Relaxed crystal structures

GeSi2N4 (P63/m), relaxed in r2SCAN:
{"group": "P6_3/m", "cell": {"a": 7.748, "c": 8.886}, "sites": [["Ge", "6h", 0.1696, 0.771, 0.25], ["Si", "12i", 0.1769, 0.7672, 0.5826], ["N", "6h", 0.3359, 0.0439, 0.25], ["N", "12i", 0.3284, 0.024, 0.5748], ["N", "2c", "1/3", "2/3", 0.25], ["N", "4f", "1/3", "2/3", 0.5808]]}

GeSi2N4 (P-3), relaxed in r2SCAN:
{"group": "P-3", "cell": {"a": 7.74, "c": 8.907}, "sites": [["Ge", "6g", 0.1687, 0.7679, 0.0873], ["Si", "6g", 0.1762, 0.769, 0.4199], ["Si", "6g", 0.1765, 0.7672, 0.7434], ["N", "6g", 0.3312, 0.0379, 0.0931], ["N", "6g", 0.3313, 0.0295, 0.4181], ["N", "6g", 0.3284, 0.0242, 0.7378], ["N", "2d", "1/3", "2/3", 0.0862], ["N", "2d", "1/3", "2/3", 0.4179], ["N", "2d", "1/3", "2/3", 0.7455]]}

GeSi2N4 (R-3), relaxed in r2SCAN+rVV10:
{"group": "R-3", "cell": {"a": 13.406, "c": 8.873}, "sites": [["Ge", "18f", 0.1929, 0.9797, 0.7502], ["Si", "18f", 0.1938, 0.9828, 0.4163], ["Si", "18f", 0.1934, 0.9794, 0.0838], ["N", "18f", 0.2071, 0.1236, 0.7494], ["N", "18f", 0.339, 0.0014, 0.7499], ["N", "18f", 0.1176, 0.9049, 0.9247], ["N", "18f", 0.1192, 0.9083, 0.5751]]}
